Relaxed point defects in Zn3Li4S5 (P-4m2)

Each is one defect in a periodic cell, named by the atoms that it adds and removes. Nearby atoms may have rearranged, and its site needn't be the most stable one. Unless it was free, the lattice is the bulk crystal's, which may come from another functional.

P in place of one S atom (Li64PS79Zn48, charge +1), loosely relaxed in r2SCAN:
192
Lattice="7.805 7.805 0 -7.805 7.805 0 0 0 27.3158" pbc="T T T"
S 0.028 7.848 0.002
S 3.877 7.796 0.034
S -3.926 11.667 0.015
S -0.007 11.765 0.021
P -7.216 8.023 0.509
Zn -0.485 2.134 1.093
Zn -3.883 9.618 1.189
Zn -3.869 5.813 1.3
Zn 3.946 5.803 1.315
Zn -0.036 5.916 1.309
Zn -0.049 9.801 1.307
Zn 3.805 9.782 1.319
Zn 0.104 13.7 1.39
S -6.075 9.14 2.075
S -1.944 5.86 2.637
S 1.952 5.873 2.586
S 1.891 9.727 2.628
S -2.017 9.754 2.603
S -1.934 13.652 2.615
S 5.706 9.795 2.672
S 2.05 13.458 2.683
Zn -5.872 7.618 3.896
Zn -1.97 7.818 3.935
Zn 1.935 7.818 3.944
Zn 5.837 7.789 3.927
Zn -1.952 11.704 3.907
Zn -2.006 3.943 3.959
Zn 1.957 11.594 4.023
Zn 1.916 4.307 4.214
S -3.943 7.81 5.203
S -0.02 7.795 5.238
S 3.888 7.792 5.235
S -3.913 11.688 5.232
S -0.004 15.59 5.204
S -0.038 3.882 5.255
S -0.034 11.677 5.25
S 3.901 11.688 5.302
Zn -3.934 5.871 6.549
Zn -0.014 13.646 6.537
Zn 0.008 1.896 6.556
Zn -0.043 5.872 6.575
Zn 3.909 5.863 6.567
Zn -3.935 9.722 6.559
Zn -0.02 9.738 6.56
Zn 3.904 9.727 6.573
S 1.938 1.946 7.911
S 1.936 5.846 7.892
S 5.844 5.848 7.904
S -1.978 5.859 7.907
S -1.979 9.745 7.899
S 1.937 9.741 7.905
S 5.861 9.736 7.906
S 1.928 13.664 7.903
Li -1.962 3.896 9.259
Li 1.939 3.901 9.271
Li -5.867 7.801 9.279
Li -1.967 7.804 9.278
Li 1.94 7.796 9.271
Li 5.849 7.796 9.279
Li -1.962 11.699 9.264
Li 1.941 11.701 9.257
Li -0.013 1.946 9.432
Li 3.892 5.849 9.427
Li -3.922 5.851 9.425
Li -0.015 5.852 9.429
Li -0.009 9.75 9.422
Li 3.892 9.748 9.425
Li -3.912 9.752 9.429
Li -0.008 13.656 9.424
S -0.007 3.902 10.774
S 3.894 3.9 10.774
S -3.912 7.802 10.779
S -0.009 7.802 10.775
S 3.896 7.8 10.775
S 7.798 7.801 10.781
S -0.008 11.703 10.77
S 3.895 11.704 10.769
Li -0.003 1.951 12.244
Li -1.957 3.902 12.21
Li 1.946 3.903 12.214
Li -3.906 5.85 12.241
Li -0.004 5.852 12.243
Li 3.899 5.852 12.243
Li -5.859 7.804 12.219
Li -1.957 7.804 12.216
Li 1.946 7.805 12.214
Li 5.849 7.804 12.217
Li -3.907 9.756 12.243
Li -0.004 9.755 12.241
Li 3.899 9.755 12.24
Li -1.956 11.707 12.211
Li 1.946 11.706 12.208
Li -0.003 13.655 12.242
S -1.953 1.953 13.66
S 1.95 1.954 13.662
S -5.854 5.853 13.66
S -1.952 5.854 13.661
S 1.95 5.855 13.661
S 5.853 5.854 13.66
S -1.952 9.758 13.66
S 1.95 9.758 13.659
Li 0.001 1.956 15.119
Li -1.948 3.905 15.089
Li 1.954 3.906 15.09
Li -3.901 5.857 15.12
Li 0.001 5.858 15.12
Li 3.904 5.858 15.119
Li -5.85 7.807 15.089
Li -1.947 7.808 15.089
Li 1.954 7.808 15.089
Li 5.857 7.808 15.088
Li -3.901 9.76 15.12
Li 0.002 9.76 15.119
Li 3.904 9.761 15.119
Li -1.948 11.71 15.089
Li 1.954 11.71 15.088
Li 0.002 13.662 15.118
S 0.006 0.007 16.544
S -3.896 3.908 16.546
S 0.005 3.909 16.546
S 3.909 3.909 16.545
S -3.895 7.81 16.545
S 0.006 7.811 16.546
S 3.908 7.811 16.545
S 0.005 11.713 16.545
Li -1.944 3.912 17.91
Li 1.959 3.912 17.907
Li -5.845 7.814 17.906
Li -1.942 7.814 17.912
Li 1.959 7.814 17.909
Li 5.861 7.815 17.907
Li -1.944 11.716 17.909
Li 1.959 11.717 17.907
Li 0.008 1.96 18.056
Li -3.891 5.862 18.058
Li 0.01 5.862 18.058
Li 3.912 5.863 18.055
Li -3.89 9.765 18.056
Li 0.01 9.765 18.057
Li 3.911 9.765 18.056
Li 0.009 13.669 18.053
S -1.944 1.962 19.414
S 1.963 1.963 19.407
S -5.844 5.866 19.41
S -1.939 5.865 19.418
S 1.964 5.867 19.415
S 5.865 5.869 19.411
S -1.938 9.77 19.416
S 1.962 9.768 19.414
Zn -1.933 3.914 20.774
Zn 1.971 3.912 20.764
Zn -5.836 7.82 20.765
Zn -1.936 7.819 20.776
Zn 1.967 7.819 20.772
Zn 5.865 7.819 20.769
Zn -1.927 11.725 20.769
Zn 1.96 11.722 20.766
S -3.895 3.929 22.066
S 0.027 3.899 22.07
S -7.791 7.814 22.071
S -3.893 7.83 22.071
S 0.021 7.823 22.076
S 3.921 7.819 22.089
S -3.879 11.724 22.066
S 0.019 11.736 22.083
Zn 0.04 5.855 23.344
Zn 3.892 9.795 23.346
Zn 0.06 1.948 23.359
Zn -3.912 5.883 23.362
Zn 3.909 5.851 23.358
Zn -3.871 9.779 23.367
Zn 0.025 9.779 23.364
Zn 0.041 13.689 23.375
S -1.927 5.865 24.618
S -1.924 1.981 24.678
S -5.843 5.896 24.711
S 1.976 5.869 24.692
S -5.814 9.766 24.685
S -1.917 9.791 24.682
S 1.968 9.774 24.698
S -1.928 13.678 24.719
Zn 5.467 7.845 25.751
Zn -1.83 7.801 25.912
Zn 1.955 3.902 25.976
Zn -1.994 3.971 25.952
Zn -5.728 7.838 26.041
Zn 1.935 7.817 25.99
Zn -1.955 11.705 26.038
Zn 1.928 11.737 25.995
S -3.711 7.697 27.23
S -0.039 4.029 27.253
S 3.898 11.685 27.288

P in place of one S atom (Li64PS79Zn48, charge +3), loosely relaxed in r2SCAN:
192
Lattice="7.805 7.805 0 -7.805 7.805 0 0 0 27.3158" pbc="T T T"
S 0.037 7.844 -0.003
S 3.881 7.797 0.031
S -3.918 11.671 0.01
S 0.003 11.76 0.009
P -7.172 8.031 0.543
Zn -0.481 2.138 1.118
Zn -3.846 9.631 1.173
Zn -3.844 5.807 1.291
Zn 3.943 5.808 1.307
Zn -0.026 5.911 1.306
Zn -0.041 9.783 1.305
Zn 3.812 9.78 1.312
Zn 0.111 13.634 1.4
S -6.049 9.157 2.059
S -1.934 5.866 2.628
S 1.958 5.883 2.573
S 1.895 9.738 2.615
S -2.003 9.763 2.595
S -1.914 13.678 2.586
S 5.707 9.803 2.671
S 2.056 13.481 2.659
Zn -5.866 7.632 3.912
Zn -1.963 7.819 3.933
Zn 1.937 7.823 3.938
Zn 5.844 7.801 3.934
Zn -1.941 11.712 3.898
Zn -2.001 3.955 3.962
Zn 1.95 11.599 4.014
Zn 1.922 4.321 4.211
S -0.034 3.893 5.238
S -3.936 7.825 5.187
S -0.015 7.806 5.22
S 3.891 7.803 5.217
S -3.898 11.702 5.208
S -0.03 11.695 5.233
S 0.002 15.605 5.191
S 3.894 11.709 5.279
Zn -3.933 5.885 6.549
Zn -0.012 13.663 6.536
Zn 0.012 1.913 6.551
Zn -0.039 5.879 6.569
Zn 3.915 5.872 6.561
Zn -3.926 9.736 6.551
Zn -0.015 9.746 6.552
Zn 3.901 9.738 6.562
S -1.945 1.946 7.88
S 1.945 1.96 7.887
S -1.977 5.872 7.887
S 1.94 5.857 7.872
S 5.847 5.858 7.886
S -1.973 9.758 7.876
S 1.94 9.754 7.884
S 1.931 13.675 7.885
Li -1.961 3.905 9.269
Li 1.941 3.91 9.279
Li -5.864 7.812 9.284
Li -1.965 7.813 9.288
Li 1.942 7.804 9.278
Li 5.848 7.806 9.283
Li -1.961 11.708 9.274
Li 1.941 11.711 9.267
Li -0.011 1.957 9.43
Li -3.922 5.86 9.428
Li -0.014 5.861 9.428
Li 3.896 5.857 9.427
Li -3.911 9.761 9.429
Li -0.007 9.759 9.423
Li 3.894 9.758 9.425
Li -0.007 13.665 9.426
S -0.007 0.006 10.769
S -0.009 3.91 10.764
S 3.893 3.907 10.766
S -3.912 7.811 10.77
S -0.009 7.81 10.766
S 3.895 7.808 10.766
S -0.009 11.711 10.763
S 3.895 11.711 10.762
Li -0.005 1.955 12.248
Li -1.959 3.907 12.213
Li 1.944 3.907 12.216
Li -3.908 5.855 12.246
Li -0.006 5.857 12.247
Li 3.897 5.856 12.247
Li -5.861 7.809 12.22
Li -1.959 7.809 12.218
Li 1.945 7.809 12.215
Li 5.847 7.808 12.217
Li -3.909 9.76 12.248
Li -0.006 9.76 12.244
Li 3.897 9.759 12.244
Li -1.957 11.71 12.213
Li 1.944 11.71 12.211
Li -0.005 13.66 12.245
S -1.957 1.956 13.662
S 1.946 1.956 13.665
S -1.956 5.857 13.663
S 1.946 5.858 13.663
S 5.849 5.857 13.662
S -1.956 9.76 13.663
S 1.946 9.76 13.662
S 1.946 13.661 13.663
Li -0.005 1.955 15.121
Li -1.953 3.905 15.088
Li 1.949 3.906 15.089
Li -3.906 5.857 15.12
Li -0.004 5.856 15.121
Li 3.899 5.857 15.118
Li -5.855 7.807 15.089
Li -1.952 7.808 15.089
Li 1.949 7.808 15.088
Li 5.852 7.808 15.087
Li -3.905 9.759 15.12
Li -0.004 9.759 15.119
Li 3.898 9.759 15.118
Li -1.953 11.71 15.087
Li 1.949 11.71 15.087
Li -0.004 13.661 15.119
S -0.004 0.003 16.558
S -3.904 3.906 16.558
S -0.003 3.907 16.56
S 3.903 3.906 16.557
S -3.901 7.807 16.559
S -0.001 7.808 16.56
S 3.9 7.808 16.558
S -0.002 11.711 16.559
Li -1.954 3.906 17.912
Li 1.951 3.905 17.906
Li -5.854 7.808 17.905
Li -1.95 7.806 17.914
Li 1.95 7.807 17.911
Li 5.85 7.81 17.91
Li -1.953 11.711 17.912
Li 1.951 11.714 17.908
Li 3.905 5.856 18.048
Li -3.895 9.759 18.048
Li 0.004 9.759 18.047
Li 3.903 9.76 18.047
Li 0.001 13.663 18.049
Li 0.001 1.955 18.052
Li -3.898 5.857 18.052
Li 0.004 5.856 18.054
S -1.954 1.954 19.435
S -5.853 5.859 19.43
S -1.947 5.856 19.443
S 1.957 5.855 19.438
S 5.852 5.855 19.44
S -5.847 9.758 19.424
S -1.945 9.76 19.441
S 1.952 9.759 19.435
Zn -1.935 3.902 20.781
Zn 1.968 3.897 20.767
Zn -5.842 7.814 20.766
Zn -1.937 7.809 20.785
Zn 1.963 7.809 20.777
Zn 5.86 7.81 20.776
Zn -1.932 11.71 20.782
Zn 1.953 11.716 20.769
S -3.9 3.918 22.076
S 0.027 3.882 22.086
S -7.794 7.805 22.079
S -3.901 7.82 22.089
S 0.017 7.811 22.09
S 3.914 7.807 22.101
S -3.893 11.702 22.092
S 0.014 11.726 22.096
Zn 0.045 5.84 23.343
Zn 3.89 9.783 23.344
Zn 0.045 1.93 23.364
Zn 3.908 5.841 23.359
Zn -3.903 5.867 23.359
Zn -3.876 9.757 23.385
Zn 0.023 9.77 23.365
Zn 0.031 13.681 23.368
S -1.924 5.855 24.619
S -1.928 1.975 24.683
S -5.847 5.88 24.712
S 1.976 5.855 24.698
S -5.834 9.738 24.722
S -1.919 9.784 24.692
S 1.966 9.761 24.699
S -1.926 13.667 24.718
Zn 5.453 7.833 25.733
Zn -1.987 3.96 25.949
Zn -1.808 7.79 25.9
Zn 1.959 3.9 25.986
Zn -5.681 7.786 26.028
Zn 1.942 7.807 25.988
Zn -1.958 11.704 26.033
Zn 1.945 11.714 25.987
S -3.693 7.698 27.227
S -0.037 4.018 27.253
S 3.903 11.685 27.281

P in place of one S atom (Li64PS79Zn48, charge +2, atomic moments summing to 0.7 μB), loosely relaxed in r2SCAN:
192
Lattice="7.805 7.805 0 -7.805 7.805 0 0 0 27.3158" pbc="T T T"
S 0.034 7.841 -0.001
S 3.88 7.799 0.032
S -3.921 11.669 0.017
S 0.001 11.762 0.005
P -7.144 8.065 0.566
Zn -0.506 2.15 1.123
Zn -3.841 9.629 1.184
Zn -3.842 5.807 1.295
Zn 3.937 5.808 1.307
Zn -0.027 5.912 1.313
Zn -0.041 9.786 1.306
Zn 3.804 9.784 1.316
Zn 0.11 13.62 1.413
S -6.048 9.18 2.083
S -1.935 5.865 2.635
S 1.958 5.879 2.584
S 1.891 9.737 2.624
S -1.999 9.759 2.606
S -1.916 13.684 2.591
S 5.699 9.805 2.684
S 2.055 13.493 2.663
Zn -5.862 7.632 3.935
Zn -1.959 7.817 3.944
Zn 1.938 7.822 3.947
Zn 5.843 7.802 3.948
Zn -1.942 11.714 3.908
Zn -2.001 3.959 3.975
Zn 1.951 11.602 4.017
Zn 1.92 4.317 4.217
S -0.032 3.887 5.247
S -3.932 7.822 5.197
S -0.012 7.803 5.229
S 3.891 7.798 5.227
S -3.903 11.701 5.213
S -0.028 11.694 5.238
S 0.003 15.601 5.202
S 3.892 11.705 5.286
Zn 0.012 1.91 6.566
Zn -3.929 5.879 6.562
Zn -0.038 5.877 6.579
Zn 3.911 5.868 6.574
Zn -3.926 9.736 6.563
Zn -0.016 9.744 6.564
Zn 3.901 9.736 6.574
Zn -0.01 13.656 6.55
S 1.945 1.953 7.9
S 1.939 5.848 7.885
S -1.975 5.863 7.901
S 5.848 5.853 7.897
S 1.94 9.748 7.897
S 5.861 9.744 7.893
S -1.974 9.753 7.89
S 1.932 13.671 7.898
Li -1.96 3.899 9.266
Li 1.942 3.904 9.276
Li -5.863 7.807 9.281
Li -1.963 7.808 9.281
Li 1.943 7.799 9.272
Li 5.849 7.802 9.279
Li -1.96 11.704 9.27
Li 1.942 11.706 9.263
Li -0.01 1.951 9.437
Li -3.92 5.855 9.434
Li -0.013 5.854 9.434
Li 3.895 5.852 9.432
Li -3.909 9.756 9.436
Li -0.007 9.754 9.428
Li 3.894 9.752 9.43
Li -0.006 13.66 9.432
S -0.007 3.904 10.769
S 3.896 3.903 10.77
S -3.91 7.806 10.774
S -0.007 7.805 10.77
S 3.897 7.803 10.769
S 7.799 7.806 10.774
S -0.007 11.707 10.767
S 3.897 11.706 10.766
Li -0.003 1.952 12.246
Li -1.957 3.904 12.212
Li 1.946 3.904 12.215
Li -3.905 5.853 12.244
Li -0.003 5.854 12.244
Li 3.899 5.854 12.244
Li -5.858 7.806 12.219
Li -1.956 7.806 12.217
Li 1.947 7.806 12.214
Li 5.849 7.806 12.217
Li -3.906 9.758 12.246
Li -0.003 9.757 12.242
Li 3.899 9.757 12.242
Li -1.955 11.708 12.213
Li 1.947 11.708 12.21
Li -0.003 13.658 12.243
S -1.953 1.954 13.66
S 1.949 1.954 13.662
S -5.855 5.855 13.66
S -1.952 5.856 13.66
S 1.95 5.856 13.66
S 5.852 5.856 13.66
S -1.952 9.759 13.66
S 1.95 9.759 13.659
Li 0 1.956 15.118
Li -1.949 3.906 15.086
Li 1.953 3.906 15.087
Li -3.901 5.858 15.117
Li 0 5.858 15.118
Li 3.903 5.858 15.117
Li -5.851 7.808 15.087
Li -1.949 7.808 15.087
Li 1.953 7.808 15.086
Li 5.855 7.808 15.085
Li -3.901 9.76 15.117
Li 0.001 9.76 15.117
Li 3.903 9.761 15.116
Li -1.949 11.711 15.085
Li 1.953 11.71 15.085
Li 0 13.663 15.117
S 3.907 3.908 16.549
S 0.002 0.005 16.55
S -3.899 3.908 16.55
S 0.002 3.909 16.552
S -3.896 7.81 16.55
S 0.003 7.81 16.552
S 3.906 7.81 16.55
S 0.003 11.713 16.551
Li -1.948 3.91 17.907
Li 1.957 3.909 17.901
Li -5.848 7.812 17.899
Li -1.945 7.812 17.909
Li 1.956 7.812 17.905
Li 5.857 7.813 17.904
Li -1.947 11.714 17.906
Li 1.956 11.716 17.902
Li 3.909 5.86 18.049
Li -3.892 9.763 18.05
Li 3.908 9.764 18.049
Li 0.005 13.666 18.05
Li 0.005 1.958 18.052
Li -3.894 5.86 18.053
Li 0.008 5.86 18.055
Li 0.007 9.763 18.05
S -1.948 1.959 19.425
S -5.847 5.864 19.418
S -1.942 5.861 19.432
S 1.962 5.861 19.426
S 5.857 5.86 19.428
S -5.844 9.764 19.413
S -1.941 9.767 19.43
S 1.958 9.765 19.423
Zn -1.934 3.908 20.772
Zn 1.966 3.903 20.759
Zn -5.838 7.817 20.758
Zn -1.936 7.815 20.777
Zn 1.962 7.815 20.768
Zn 5.861 7.815 20.767
Zn -1.932 11.717 20.774
Zn 1.955 11.72 20.761
S -3.897 3.927 22.073
S 0.026 3.886 22.083
S -7.79 7.814 22.075
S -3.898 7.826 22.086
S 0.017 7.818 22.087
S 3.914 7.814 22.096
S -3.893 11.705 22.088
S 0.014 11.733 22.092
Zn 0.042 5.847 23.335
Zn 3.887 9.791 23.338
Zn 0.046 1.936 23.359
Zn 3.903 5.845 23.353
Zn -3.904 5.875 23.355
Zn -3.881 9.762 23.382
Zn 0.024 9.777 23.358
Zn 0.033 13.689 23.362
S -1.922 5.861 24.619
S -1.928 1.981 24.683
S -5.848 5.882 24.712
S 1.971 5.859 24.701
S -5.839 9.735 24.733
S -1.92 9.788 24.687
S 1.967 9.768 24.699
S -1.926 13.665 24.716
Zn 5.438 7.835 25.715
Zn -1.993 3.969 25.945
Zn -1.811 7.798 25.897
Zn 1.958 3.903 25.985
Zn -5.666 7.782 26.029
Zn 1.938 7.814 25.985
Zn -1.963 11.703 26.029
Zn 1.947 11.72 25.985
S -3.691 7.7 27.238
S -0.041 4.017 27.257
S 3.902 11.687 27.287
